Relaxed structures from a DFT study of B on Ge's site in Ge4Se3S (P-1)

They can include metastable forms and reference structures, such as a clean host or a free molecule. Learned potentials proposed many of the starting structures, and made any amorphous part.

A periodic cell (1 B, 71 Ge, 18 S and 54 Se atoms, charge -1), relaxed in r2SCAN+rVV10:
144
Lattice="7.2487 8.5952 -10.8559 7.1351 8.7137 10.8612 10.3895 -8.62 10.8881" pbc="T T T"
Se 7.8 9.297 -7.147
S 5.511 6.376 -7.017
Ge 7.866 6.781 -6.685
Ge 10.341 9.695 -6.727
Ge 7.586 4.612 -4.105
Ge 13.474 4.567 -4.059
Ge 10.026 7.57 -4.087
Ge 12.351 10.353 -4.085
Se 10.101 5.02 -3.824
S 12.409 7.925 -3.769
Se 10.617 2.15 -1.591
Se 4.795 2.234 -1.612
Se 13.015 5.033 -1.576
Se 7.155 5.095 -1.613
Se 9.494 7.933 -1.595
Se 11.907 10.78 -1.602
Ge 8.085 1.846 -1.403
Ge 14.016 1.753 -1.368
Ge 2.266 1.979 -1.408
Ge 6.979 7.626 -1.402
Ge 12.85 7.58 -1.39
Ge 11.883 13.358 -1.364
Ge 4.659 4.742 -1.331
Ge 10.51 4.68 -1.309
Ge 9.411 10.465 -1.338
Ge 14.381 17.065 0.033
Ge 15.582 12.591 1.273
Ge 6.079 1.057 1.385
Ge 11.944 1.064 1.396
Ge 10.773 6.815 1.414
Ge 16.688 6.792 1.366
Ge 14.346 3.914 1.495
Ge 8.478 3.967 1.484
Ge 13.246 9.67 1.478
Se 3.574 0.689 1.662
Se 9.445 0.668 1.67
Se 17.726 3.213 1.664
Se 5.955 3.587 1.683
Se 11.825 3.593 1.691
Se 14.183 6.457 1.694
Se 16.635 9.314 1.68
Se 10.721 9.36 1.691
Se 13.096 12.223 1.669
Se 15.57 15.141 1.694
Se 15.446 0.716 1.807
B 17.551 1.13 1.805
Se 8.292 6.471 1.757
S 4.143 -2.24 3.829
S 3.039 3.511 3.831
S 7.787 9.399 3.837
Se 16.045 12.253 3.813
S 10.022 -2.235 3.86
Se 6.479 0.693 3.889
Se 12.344 0.719 3.908
S 8.913 3.543 3.852
S 14.791 3.573 3.881
Se 17.135 6.398 3.85
Se 11.224 6.503 3.917
S 13.696 9.328 3.85
Se 10.17 12.284 3.872
Ge 19.666 6.815 4.149
Ge 6.533 -1.864 4.171
Ge 12.406 -1.845 4.174
Ge 9.005 1.126 4.171
Ge 5.427 3.927 4.179
Ge 17.189 3.866 4.155
Ge 11.282 3.955 4.184
Ge 13.745 6.9 4.195
Ge 10.184 9.727 4.176
Ge 16.087 9.705 4.163
Ge 18.567 12.639 4.153
Ge 12.7 12.665 4.176
Ge 14.83 1.173 4.307
Ge 7.753 7.008 4.401
Ge 12.078 -4 6.769
Ge 8.628 -1.04 6.815
Ge 14.531 -1.002 6.784
Ge 10.934 1.819 6.788
Ge 16.849 1.814 6.803
Ge 13.422 4.803 6.802
Ge 19.382 4.752 6.795
Ge 15.77 7.577 6.797
Ge 12.391 10.543 6.765
Ge 18.29 10.503 6.785
Ge 7.473 4.8 6.937
Se 7.614 2.179 7.021
Se 19.38 2.185 7.043
Ge 9.699 7.676 6.993
Se 6.607 7.933 6.98
Se 18.301 7.959 7.049
Se 8.736 -3.611 7.096
Se 14.606 -3.547 7.058
S 11.015 -0.607 7.106
S 16.915 -0.612 7.108
Se 13.471 2.237 7.061
S 21.763 5.09 7.138
S 15.82 5.152 7.117
Se 12.327 8.015 7.082
S 14.799 10.906 7.08
S 20.678 10.859 7.126
S 9.87 5.251 7.159
Se 9.312 -6.576 9.25
Se 11.647 -3.523 9.268
Se 8.114 -0.664 9.281
Se 13.984 -0.65 9.267
Se 16.404 2.242 9.284
Se 10.487 2.289 9.266
Se 12.888 5.139 9.281
Se 18.81 5.093 9.275
Se 15.326 8.016 9.278
Se 21.272 7.95 9.279
Se 7.077 5.092 9.352
Ge 11.452 -0.982 9.466
Ge 7.958 1.931 9.518
Ge 10.338 4.83 9.488
Ge 16.28 4.796 9.48
Se 9.445 8.196 9.496
Ge 9.175 -4.019 9.594
Ge 13.893 1.879 9.558
Ge 18.76 7.63 9.554
Ge 12.801 7.675 9.566
Ge 15.342 -1.843 12.243
Ge 20.148 4.003 12.241
Ge 13.018 -4.846 12.337
Ge 11.915 1.038 12.332
Ge 17.786 1.057 12.343
Ge 14.291 3.964 12.261
Ge 22.617 6.838 12.339
Ge 10.882 6.864 12.321
Ge 16.743 6.833 12.35
Se 12.813 -2.269 12.509
Se 15.257 0.707 12.531
Se 11.777 3.587 12.525
Se 17.634 3.617 12.534
Se 14.205 6.5 12.546
Se 20.063 6.551 12.538
S 12.351 0.654 14.693
Se 15.681 -2.143 14.763
Se 14.69 3.614 14.762
Ge 14.739 1.047 15.021
Ge 17.218 4.038 15.039
Ge 14.516 -1.079 17.614
Ge 16.935 1.799 17.578
S 19.331 2.302 17.955

A periodic cell (72 Ge, 18 S and 54 Se atoms), relaxed in r2SCAN+rVV10:
144
Lattice="7.2487 8.5952 -10.8559 7.1351 8.7137 10.8612 10.3895 -8.62 10.8881" pbc="T T T"
S 5.509 6.388 -7.052
Se 7.836 9.322 -7.004
Ge 7.894 6.769 -6.722
Ge 10.363 9.732 -6.73
Ge 7.562 4.628 -4.117
Ge 10.032 7.593 -4.121
Se 10.088 5.041 -3.84
S 12.416 7.967 -3.786
Se 4.702 2.172 -1.635
Se 10.58 2.162 -1.631
Se 7.127 5.073 -1.625
Se 13.004 5.065 -1.609
Se 9.5 7.945 -1.633
Se 11.911 10.841 -1.621
Ge 2.174 1.85 -1.434
Ge 8.054 1.842 -1.422
Ge 13.935 1.831 -1.413
Ge 6.974 7.617 -1.431
Ge 12.854 7.608 -1.415
Ge 11.766 13.385 -1.428
Ge 4.616 4.706 -1.349
Ge 10.491 4.695 -1.339
Ge 9.402 10.478 -1.346
Ge 11.944 1.046 1.368
Ge 17.82 1.044 1.381
Ge 6.063 1.052 1.36
Ge 8.499 3.912 1.445
Ge 10.861 6.827 1.362
Ge 16.737 6.817 1.377
Ge 13.29 9.683 1.449
Ge 15.651 12.596 1.368
Ge 14.379 3.902 1.455
Se 3.552 0.688 1.635
Se 9.434 0.676 1.643
Se 5.971 3.587 1.647
Se 8.351 6.455 1.638
Se 10.763 9.361 1.65
Se 13.141 12.227 1.643
Se 15.559 15.131 1.65
Se 15.311 0.669 1.658
Se 11.853 3.581 1.656
Se 17.729 3.58 1.667
Se 14.229 6.445 1.652
Se 16.641 9.353 1.656
S 4.139 -2.215 3.814
S 10.021 -2.225 3.825
S 14.814 3.544 3.826
S 3.055 3.563 3.803
S 8.938 3.551 3.815
S 7.848 9.33 3.806
S 13.728 9.323 3.818
Se 6.472 0.713 3.863
Se 12.349 0.702 3.871
Se 5.387 6.487 3.854
Se 11.265 6.483 3.866
Se 17.143 6.479 3.879
Se 10.172 12.259 3.858
Se 16.055 12.254 3.869
Ge 8.999 1.124 4.135
Ge 14.875 1.118 4.149
Ge 5.441 3.935 4.136
Ge 11.323 3.928 4.146
Ge 7.911 6.904 4.128
Ge 13.788 6.896 4.142
Ge 10.232 9.706 4.139
Ge 16.113 9.701 4.147
Ge 12.699 12.675 4.132
Ge 12.405 -1.85 4.156
Ge 6.524 -1.839 4.152
Ge 17.199 3.925 4.157
Ge 8.661 -1.012 6.746
Ge 5.105 1.797 6.744
Ge 7.574 4.764 6.736
Ge 13.45 4.76 6.747
Ge 9.899 7.571 6.745
Ge 12.368 10.539 6.737
Ge 18.249 10.528 6.741
Ge 6.191 -3.979 6.755
Ge 12.074 -3.986 6.761
Ge 14.541 -1.018 6.754
Ge 10.985 1.793 6.751
Ge 16.863 1.785 6.765
Ge 19.332 4.754 6.758
Ge 15.775 7.565 6.759
Se 8.718 -3.565 7.024
Se 14.602 -3.57 7.036
Se 7.631 2.21 7.014
Se 13.509 2.206 7.028
Se 19.387 2.202 7.039
Se 12.425 7.986 7.023
Se 18.302 7.976 7.03
S 11.046 -0.634 7.076
S 16.925 -0.641 7.088
S 9.959 5.145 7.068
S 15.835 5.137 7.079
S 21.718 5.126 7.09
S 14.753 10.914 7.069
S 20.634 10.903 7.079
Se 9.214 -6.441 9.243
Se 8.132 -0.664 9.237
Se 14.01 -0.672 9.243
Se 10.544 2.244 9.242
Se 7.045 5.109 9.227
Se 12.921 5.108 9.237
Se 18.802 5.102 9.247
Se 9.462 8.02 9.236
Se 11.633 -3.538 9.251
Se 16.422 2.234 9.255
Se 15.339 8.013 9.25
Se 21.22 8.001 9.258
Ge 11.483 -0.994 9.444
Ge 10.395 4.786 9.438
Ge 16.275 4.778 9.449
Ge 9.123 -3.907 9.526
Ge 8.036 1.872 9.517
Ge 13.912 1.862 9.531
Ge 6.953 7.645 9.513
Ge 12.829 7.643 9.526
Ge 18.71 7.637 9.533
Ge 15.372 -1.789 12.24
Ge 14.282 3.994 12.232
Ge 20.157 3.983 12.242
Ge 13.008 -4.696 12.322
Ge 11.919 1.081 12.308
Ge 17.799 1.073 12.325
Ge 16.72 6.847 12.315
Ge 22.599 6.839 12.327
Ge 10.838 6.858 12.306
Se 12.862 -2.152 12.514
Se 15.274 0.744 12.527
Se 11.769 3.625 12.503
Se 17.645 3.616 12.518
Se 14.193 6.526 12.525
Se 20.072 6.517 12.528
S 12.357 0.722 14.68
Se 14.686 3.649 14.734
Ge 12.42 -1.704 15.005
Ge 14.741 1.096 15.015
Ge 11.334 4.073 14.995
Ge 17.212 4.062 15.01
Ge 14.411 -1.043 17.623
Ge 16.879 1.92 17.616
Se 16.938 -0.634 17.898
S 19.264 2.3 17.946

A periodic cell (1 B, 71 Ge, 18 S and 54 Se atoms, charge +1), relaxed in r2SCAN+rVV10:
144
Lattice="7.2487 8.5952 -10.8559 7.1351 8.7137 10.8612 10.3895 -8.62 10.8881" pbc="T T T"
S 5.552 6.333 -6.992
Se 7.871 9.283 -6.994
Ge 7.921 6.661 -6.731
Ge 7.571 4.615 -4.101
Ge 13.438 4.612 -4.098
Ge 10.039 7.584 -4.103
Ge 12.356 10.385 -4.098
Se 10.094 5.032 -3.836
S 12.424 7.964 -3.785
Se 4.7 2.165 -1.629
Se 10.595 2.157 -1.618
Se 7.13 5.064 -1.616
Se 13.007 5.055 -1.602
Se 9.505 7.935 -1.616
Se 11.917 10.838 -1.616
Ge 2.166 1.849 -1.439
Ge 8.066 1.834 -1.416
Ge 13.964 1.834 -1.417
Ge 6.983 7.606 -1.401
Ge 12.856 7.599 -1.411
Ge 11.774 13.384 -1.42
Ge 4.619 4.697 -1.341
Ge 10.495 4.691 -1.334
Ge 9.409 10.469 -1.332
Ge 6.037 1.058 1.327
Ge 16.703 6.819 1.35
Ge 15.652 12.608 1.345
Ge 11.942 1.081 1.36
Ge 8.484 3.923 1.434
Ge 10.849 6.839 1.357
Ge 13.281 9.685 1.438
Ge 14.345 3.922 1.482
Se 3.523 0.685 1.618
Se 9.444 0.676 1.633
Se 5.948 3.597 1.645
Se 8.336 6.463 1.637
Se 14.2 6.465 1.649
Se 16.64 9.342 1.649
Se 10.754 9.373 1.647
Se 13.14 12.234 1.64
Se 15.559 15.147 1.643
Se 11.819 3.609 1.657
Se 15.594 0.72 1.769
Se 17.708 3.285 1.787
B 17.308 1.43 2.369
S 4.161 -2.234 3.802
S 10.05 -2.227 3.82
Se 6.462 0.707 3.837
S 8.915 3.558 3.807
S 7.841 9.338 3.806
S 13.721 9.342 3.812
Se 12.297 0.727 3.884
S 3.101 3.53 3.86
S 14.743 3.642 3.908
Se 5.384 6.485 3.862
Se 11.246 6.499 3.868
Se 17.133 6.49 3.858
Se 10.187 12.267 3.866
Se 16.066 12.262 3.851
Ge 6.545 -1.844 4.129
Ge 3.212 1.129 4.113
Ge 8.989 1.135 4.128
Ge 11.296 3.95 4.15
Ge 7.909 6.916 4.133
Ge 13.768 6.916 4.145
Ge 10.225 9.711 4.142
Ge 16.103 9.705 4.147
Ge 12.718 12.607 4.145
Ge 12.429 -1.836 4.163
Ge 5.499 3.945 4.151
Ge 17.109 4.005 4.325
Ge 14.702 1.275 4.501
Ge 10.945 1.77 6.737
Ge 7.576 4.762 6.743
Ge 13.451 4.799 6.737
Ge 9.9 7.572 6.747
Ge 12.372 10.534 6.745
Ge 12.065 -3.986 6.78
Ge 8.659 -1.028 6.75
Ge 14.556 -1.032 6.786
Ge 16.864 1.783 6.835
Ge 19.334 4.756 6.789
Ge 15.795 7.581 6.764
Ge 21.66 7.56 6.792
Ge 18.261 10.522 6.754
Se 8.719 -3.579 7.02
Se 14.602 -3.571 7.049
Se 7.629 2.201 7.017
Se 13.497 2.216 6.991
Se 19.381 2.193 7.05
Se 12.432 7.982 7.025
Se 18.321 7.97 7.041
S 11.047 -0.646 7.077
S 16.937 -0.64 7.112
S 9.962 5.141 7.068
S 15.845 5.143 7.078
S 21.716 5.128 7.104
S 14.761 10.909 7.072
S 20.642 10.901 7.08
Se 9.236 -6.454 9.243
Se 8.136 -0.675 9.242
Se 10.56 2.233 9.227
Se 7.052 5.108 9.23
Se 12.935 5.093 9.23
Se 9.469 8.015 9.233
Se 15.346 8.003 9.25
Se 11.631 -3.548 9.277
Se 14.004 -0.683 9.257
Se 16.426 2.231 9.298
Se 18.807 5.099 9.27
Se 21.237 8.004 9.293
Ge 10.405 4.777 9.433
Ge 9.12 -3.927 9.513
Ge 11.469 -1.002 9.45
Ge 13.924 1.842 9.529
Ge 8.048 1.861 9.52
Ge 16.279 4.786 9.462
Ge 12.838 7.631 9.527
Ge 18.723 7.64 9.547
Ge 6.95 7.652 9.503
Ge 15.359 -1.823 12.246
Ge 14.307 3.97 12.238
Ge 11.926 1.056 12.302
Ge 17.807 1.072 12.323
Ge 20.195 4.017 12.251
Ge 10.847 6.849 12.306
Ge 16.754 6.839 12.314
Ge 13.058 -4.828 12.4
Ge 22.739 6.826 12.412
Se 12.837 -2.266 12.523
Se 15.272 0.727 12.519
Se 11.786 3.603 12.497
Se 17.672 3.624 12.518
Se 14.224 6.508 12.51
Se 20.175 6.572 12.553
S 12.361 0.682 14.665
Se 14.699 3.636 14.734
Ge 12.43 -1.736 14.999
Ge 14.749 1.077 15.006
Ge 11.354 4.055 14.987
Ge 17.231 4.054 15.007
Ge 16.877 1.919 17.615
Se 16.939 -0.64 17.892
S 19.268 2.305 17.945

A periodic cell (1 B, 71 Ge, 18 S and 54 Se atoms, atomic moments summing to 0.6 μB), relaxed in r2SCAN+rVV10:
144
Lattice="7.2487 8.5952 -10.8559 7.1351 8.7137 10.8612 10.3895 -8.62 10.8881" pbc="T T T"
Se 7.798 9.261 -7.14
S 5.503 6.357 -7.039
Ge 10.365 9.692 -6.706
Ge 7.843 6.75 -6.641
Ge 7.573 4.605 -4.086
Ge 13.449 4.582 -4.074
Ge 10.022 7.57 -4.071
Ge 12.34 10.367 -4.07
Se 10.094 5.017 -3.824
S 12.402 7.935 -3.765
Se 10.604 2.148 -1.59
Se 4.737 2.22 -1.599
Se 13.012 5.039 -1.586
Se 7.139 5.087 -1.602
Se 9.494 7.934 -1.586
Se 11.906 10.805 -1.59
Ge 8.076 1.84 -1.397
Ge 13.991 1.778 -1.4
Ge 2.208 1.975 -1.423
Ge 6.975 7.626 -1.409
Ge 12.841 7.585 -1.39
Ge 11.86 13.381 -1.363
Ge 4.632 4.741 -1.34
Ge 10.506 4.68 -1.312
Ge 9.407 10.471 -1.335
Ge 15.577 12.517 1.249
Ge 6.09 1.063 1.393
Ge 11.924 1.073 1.378
Ge 10.779 6.816 1.415
Ge 16.679 6.787 1.354
Ge 14.326 3.919 1.472
Ge 8.474 3.96 1.493
Ge 13.238 9.651 1.474
Se 17.732 3.136 1.608
Se 3.588 0.659 1.685
Se 9.432 0.676 1.676
Se 5.949 3.59 1.691
Se 11.811 3.596 1.691
Se 14.173 6.456 1.686
Se 16.623 9.308 1.686
Se 10.715 9.359 1.688
Se 13.094 12.21 1.664
Se 15.653 15.084 1.744
Se 15.428 0.715 1.807
Se 8.293 6.471 1.761
B 17.464 1.106 1.887
S 4.174 -2.256 3.848
S 10.04 -2.225 3.846
S 3.046 3.5 3.835
Se 17.134 6.367 3.839
S 13.687 9.327 3.849
S 7.785 9.394 3.829
Se 16.048 12.245 3.8
Se 6.477 0.688 3.896
Se 12.333 0.714 3.893
S 8.908 3.554 3.861
S 14.795 3.566 3.867
Se 11.218 6.499 3.918
Se 10.171 12.271 3.864
Ge 17.187 3.839 4.123
Ge 19.662 6.803 4.146
Ge 6.563 -1.87 4.184
Ge 12.416 -1.842 4.174
Ge 8.997 1.135 4.182
Ge 5.438 3.927 4.191
Ge 11.279 3.953 4.19
Ge 13.739 6.899 4.19
Ge 10.179 9.718 4.174
Ge 16.075 9.7 4.172
Ge 12.698 12.633 4.169
Ge 18.576 12.615 4.152
Ge 14.804 1.177 4.322
Ge 7.773 7 4.349
Ge 12.066 -4.011 6.763
Ge 8.625 -1.024 6.808
Ge 14.516 -1.004 6.79
Ge 10.936 1.805 6.787
Ge 16.84 1.822 6.821
Ge 13.431 4.793 6.802
Ge 19.389 4.758 6.798
Ge 15.78 7.564 6.796
Ge 12.358 10.547 6.776
Ge 18.263 10.507 6.78
Ge 9.708 7.634 6.942
Se 14.597 -3.552 7.046
Se 7.598 2.213 7.04
Se 19.376 2.188 7.045
Ge 7.457 4.826 6.951
Se 6.595 7.956 7.029
Se 8.715 -3.587 7.062
S 11.017 -0.62 7.103
S 16.905 -0.611 7.098
Se 13.475 2.228 7.057
S 15.829 5.139 7.115
S 21.773 5.094 7.142
Se 12.313 8.014 7.095
Se 18.305 7.96 7.051
S 14.767 10.902 7.087
S 20.647 10.874 7.099
S 9.867 5.226 7.155
Se 9.26 -6.541 9.206
Se 11.624 -3.542 9.254
Se 8.107 -0.661 9.281
Se 13.983 -0.663 9.273
Se 16.407 2.24 9.299
Se 10.491 2.278 9.266
Se 12.893 5.125 9.284
Se 18.817 5.093 9.271
Se 15.336 8.011 9.281
Se 21.275 7.972 9.263
Se 7.062 5.138 9.387
Ge 9.135 -4.012 9.55
Ge 11.45 -0.999 9.464
Ge 7.965 1.913 9.527
Ge 10.345 4.818 9.488
Ge 16.285 4.795 9.481
Se 9.464 8.164 9.498
Ge 13.894 1.87 9.562
Ge 18.77 7.631 9.553
Ge 12.82 7.659 9.576
Ge 7.346 8.239 10.977
Ge 15.342 -1.842 12.249
Ge 20.158 3.979 12.233
Ge 13.047 -4.875 12.342
Ge 11.91 1.022 12.334
Ge 17.774 1.063 12.335
Ge 14.296 3.96 12.261
Ge 16.749 6.847 12.34
Ge 10.972 6.841 12.35
Ge 22.616 6.86 12.357
Se 12.819 -2.3 12.51
Se 15.246 0.71 12.539
Se 11.781 3.575 12.526
Se 17.641 3.626 12.528
Se 20.112 6.545 12.524
Se 14.222 6.504 12.551
S 12.348 0.645 14.691
Se 15.688 -2.144 14.771
Se 14.69 3.619 14.758
Ge 14.734 1.049 15.035
Ge 17.22 4.046 15.034
Ge 14.527 -1.068 17.605
Ge 16.903 1.806 17.555
S 19.308 2.285 17.951

A periodic cell (1 B, 71 Ge, 18 S and 54 Se atoms, charge +1), relaxed in r2SCAN+rVV10:
144
Lattice="7.2487 8.5952 -10.8559 7.1351 8.7137 10.8612 10.3895 -8.62 10.8881" pbc="T T T"
S 5.555 6.327 -6.995
Se 7.88 9.287 -6.992
Ge 7.92 6.659 -6.734
Ge 7.563 4.617 -4.095
Ge 13.433 4.619 -4.103
Ge 10.039 7.588 -4.108
Ge 12.35 10.393 -4.097
Se 10.087 5.034 -3.83
S 12.422 7.97 -3.782
Se 4.7 2.169 -1.631
Se 10.59 2.164 -1.63
Se 7.123 5.074 -1.614
Se 13.002 5.065 -1.606
Se 9.501 7.941 -1.628
Se 11.912 10.85 -1.614
Ge 8.061 1.84 -1.415
Ge 13.949 1.842 -1.425
Ge 2.164 1.853 -1.441
Ge 6.976 7.614 -1.407
Ge 12.854 7.603 -1.413
Ge 11.772 13.39 -1.419
Ge 4.614 4.703 -1.341
Ge 10.493 4.7 -1.334
Ge 9.406 10.476 -1.335
Ge 6.038 1.06 1.325
Ge 11.924 1.094 1.322
Ge 8.484 3.925 1.438
Ge 10.845 6.841 1.359
Ge 16.708 6.821 1.35
Ge 13.282 9.687 1.44
Ge 15.655 12.6 1.352
Ge 14.342 3.938 1.458
Se 3.531 0.687 1.625
Se 9.441 0.679 1.637
Se 8.338 6.461 1.636
Se 14.204 6.474 1.645
Se 13.146 12.231 1.637
Se 15.558 15.141 1.642
Se 5.948 3.595 1.657
Se 11.817 3.619 1.662
Se 16.635 9.344 1.655
Se 10.757 9.376 1.658
Se 15.609 0.717 1.765
Se 17.719 3.283 1.775
B 17.333 1.435 2.366
S 4.159 -2.236 3.804
S 10.054 -2.215 3.817
Se 6.467 0.716 3.823
Se 12.319 0.732 3.832
S 8.919 3.567 3.807
S 7.84 9.346 3.81
S 13.718 9.336 3.81
S 3.106 3.537 3.864
S 14.751 3.618 3.879
Se 5.385 6.497 3.864
Se 11.244 6.501 3.863
Se 17.131 6.491 3.858
Se 10.188 12.27 3.864
Se 16.068 12.268 3.857
Ge 6.538 -1.835 4.132
Ge 3.224 1.137 4.118
Ge 8.996 1.144 4.125
Ge 7.91 6.921 4.13
Ge 13.766 6.91 4.142
Ge 10.222 9.714 4.149
Ge 16.096 9.714 4.149
Ge 12.716 12.6 4.142
Ge 12.428 -1.827 4.161
Ge 5.499 3.955 4.158
Ge 11.298 3.953 4.155
Ge 17.1 4.008 4.329
Ge 14.748 1.23 4.377
Ge 8.665 -1.021 6.744
Ge 7.577 4.761 6.743
Ge 13.443 4.774 6.746
Ge 12.368 10.535 6.745
Ge 18.255 10.522 6.746
Ge 12.062 -3.985 6.786
Ge 14.554 -1.029 6.782
Ge 10.959 1.781 6.757
Ge 16.85 1.791 6.842
Ge 19.333 4.754 6.788
Ge 9.898 7.573 6.754
Ge 15.786 7.578 6.764
Ge 21.653 7.563 6.794
Se 8.713 -3.574 7.018
Se 7.621 2.2 7.021
Se 13.497 2.204 7.005
Se 12.426 7.987 7.029
Se 18.311 7.972 7.043
Se 14.596 -3.575 7.051
S 11.05 -0.641 7.08
S 16.937 -0.638 7.11
Se 19.373 2.192 7.052
S 9.958 5.144 7.074
S 15.835 5.141 7.082
S 21.712 5.131 7.107
S 14.754 10.91 7.077
S 20.635 10.905 7.075
Se 9.224 -6.45 9.231
Se 8.132 -0.669 9.226
Se 10.55 2.243 9.243
Se 7.049 5.115 9.222
Se 12.933 5.096 9.236
Se 9.46 8.023 9.239
Se 11.624 -3.541 9.28
Se 14.004 -0.676 9.254
Se 16.418 2.243 9.308
Se 18.808 5.108 9.264
Se 15.341 8.012 9.252
Se 21.225 8.017 9.293
Ge 10.402 4.78 9.438
Ge 9.116 -3.921 9.507
Ge 11.471 -0.999 9.451
Ge 8.044 1.868 9.519
Ge 13.911 1.854 9.529
Ge 16.28 4.789 9.464
Ge 12.834 7.634 9.525
Ge 18.716 7.648 9.545
Ge 6.946 7.659 9.502
Ge 15.356 -1.82 12.249
Ge 14.305 3.974 12.239
Ge 11.925 1.055 12.301
Ge 17.803 1.079 12.33
Ge 20.192 4.009 12.252
Ge 16.745 6.848 12.315
Ge 10.847 6.853 12.31
Ge 13.069 -4.826 12.405
Ge 22.735 6.809 12.412
Se 12.843 -2.274 12.521
Se 15.268 0.731 12.529
Se 11.79 3.597 12.491
Se 17.674 3.628 12.52
Se 14.215 6.513 12.514
Se 20.174 6.565 12.553
S 12.36 0.68 14.662
Se 14.706 3.645 14.733
Ge 12.426 -1.739 14.998
Ge 14.743 1.086 15.01
Ge 11.354 4.053 14.982
Ge 17.233 4.066 15.007
Ge 16.875 1.922 17.61
Se 16.931 -0.638 17.892
S 19.264 2.304 17.946

A periodic cell (32 Ge, 8 S and 24 Se atoms), relaxed in HSE06:
64
Lattice="-11.7588 0.0165 -0.0215 3.5389 -2.9523 -10.8487 -3.7098 -11.5476 0.0072" pbc="T T T"
Ge -11.759 -13.417 -9.53
Ge -5.88 -13.426 -9.519
Ge -1.085 -7.656 -9.518
Ge -6.964 -7.648 -9.528
Ge -9.319 -10.557 -9.441
Ge -3.439 -10.565 -9.431
Ge -4.524 -4.787 -9.439
Ge 1.355 -4.795 -9.429
Se -8.373 -13.804 -9.215
Se -2.494 -13.813 -9.204
Se -5.958 -10.901 -9.213
Se -0.078 -10.909 -9.203
Se -9.458 -8.027 -9.224
Se -3.578 -8.035 -9.213
Se -7.043 -5.123 -9.222
Se -1.163 -5.131 -9.212
S -8.863 -10.92 -7.079
S -2.984 -10.929 -7.068
S -4.068 -5.151 -7.077
S -9.948 -5.143 -7.088
Se -6.533 -7.983 -7.03
Se -0.654 -7.992 -7.02
Se -7.618 -2.206 -7.039
Se -1.738 -2.214 -7.029
Ge -8.812 -13.325 -6.723
Ge -2.933 -13.333 -6.712
Ge -6.487 -10.523 -6.733
Ge -0.608 -10.531 -6.722
Ge -4.018 -7.556 -6.721
Ge -9.897 -7.547 -6.732
Ge -1.692 -4.753 -6.731
Ge -7.572 -4.745 -6.742
Ge -8.997 -1.15 -4.151
Ge -10.237 -9.73 -4.132
Ge -4.358 -9.738 -4.121
Ge -7.913 -6.928 -4.142
Ge -2.033 -6.936 -4.131
Ge -11.322 -3.952 -4.141
Ge -5.443 -3.961 -4.13
Ge -3.118 -1.158 -4.14
Se -10.192 -12.27 -3.834
Se -4.312 -12.278 -3.824
S -7.861 -9.332 -3.786
S -1.982 -9.341 -3.775
Se -11.276 -6.492 -3.843
Se -5.397 -6.5 -3.833
S -8.946 -3.555 -3.795
S -3.067 -3.563 -3.784
Se -10.767 -9.352 -1.651
Se -11.852 -3.574 -1.66
Se -9.436 -0.671 -1.659
Se -4.888 -9.36 -1.641
Se -2.472 -6.457 -1.639
Se -8.351 -6.449 -1.65
Se -5.972 -3.583 -1.65
Se -3.557 -0.679 -1.648
Ge -13.285 -9.688 -1.434
Ge -7.406 -9.697 -1.423
Ge -8.491 -3.919 -1.432
Ge -2.611 -3.927 -1.422
Ge -10.845 -6.827 -1.345
Ge -4.965 -6.835 -1.335
Ge -6.05 -1.058 -1.344
Ge -0.171 -1.066 -1.333

A periodic cell (1 B, 31 Ge, 8 S and 24 Se atoms, charge +1), relaxed in HSE06:
64
Lattice="-11.7588 0.0165 -0.0215 3.5389 -2.9523 -10.8487 -3.7098 -11.5476 0.0072" pbc="T T T"
Ge -5.896 -13.374 -9.599
Ge -6.964 -7.684 -9.587
Ge -1.082 -7.603 -9.595
Ge -3.471 -10.528 -9.451
Ge -4.501 -4.798 -9.486
Ge -9.286 -10.706 -9.404
Ge 1.511 -4.822 -9.398
Se -8.375 -13.799 -9.284
Se -6.004 -10.849 -9.254
Se -9.469 -8.146 -9.264
Se -3.585 -7.992 -9.259
Se -7.037 -5.137 -9.297
Se -2.203 -13.783 -9.163
Se -1.061 -5.075 -9.245
Se -0.124 -11.204 -9.111
B -12.272 -13.041 -8.558
S -8.833 -10.937 -7.057
Se -6.539 -7.96 -7.072
Se -0.661 -7.972 -7.082
S -9.896 -5.237 -7.088
S -4.048 -5.123 -7.126
Se -7.596 -2.258 -7.055
Se -1.815 -2.182 -7.079
S -3.082 -10.811 -7.022
Ge -8.715 -13.324 -6.781
Ge -6.447 -10.501 -6.755
Ge -9.88 -7.649 -6.778
Ge -4.013 -7.525 -6.763
Ge -7.532 -4.879 -6.819
Ge -1.674 -4.725 -6.775
Ge -0.723 -10.448 -6.59
Ge -3.137 -13.144 -6.363
Ge -4.363 -9.68 -4.185
Ge -7.907 -6.943 -4.158
Ge -2.024 -6.916 -4.157
Ge -11.28 -3.97 -4.153
Ge -3.157 -1.182 -4.159
Ge -10.231 -9.739 -4.142
Ge -5.445 -3.961 -4.135
Ge -8.981 -1.162 -4.094
Se -4.32 -12.266 -3.931
Se -11.256 -6.5 -3.882
Se -5.388 -6.504 -3.867
Se -10.181 -12.283 -3.846
S -7.851 -9.35 -3.825
S -1.966 -9.333 -3.845
S -8.912 -3.565 -3.792
S -3.058 -3.578 -3.811
Se -10.767 -9.356 -1.671
Se -4.855 -9.393 -1.704
Se -8.34 -6.463 -1.668
Se -2.472 -6.469 -1.661
Se -11.838 -3.592 -1.694
Se -3.514 -0.685 -1.675
Se -5.945 -3.604 -1.642
Se -9.429 -0.665 -1.648
Ge -13.293 -9.663 -1.488
Ge -7.368 -9.699 -1.471
Ge -4.962 -6.873 -1.385
Ge -10.842 -6.825 -1.38
Ge -8.469 -3.934 -1.421
Ge -2.606 -3.934 -1.446
Ge -6.013 -1.076 -1.351
Ge -0.165 -1.094 -1.396
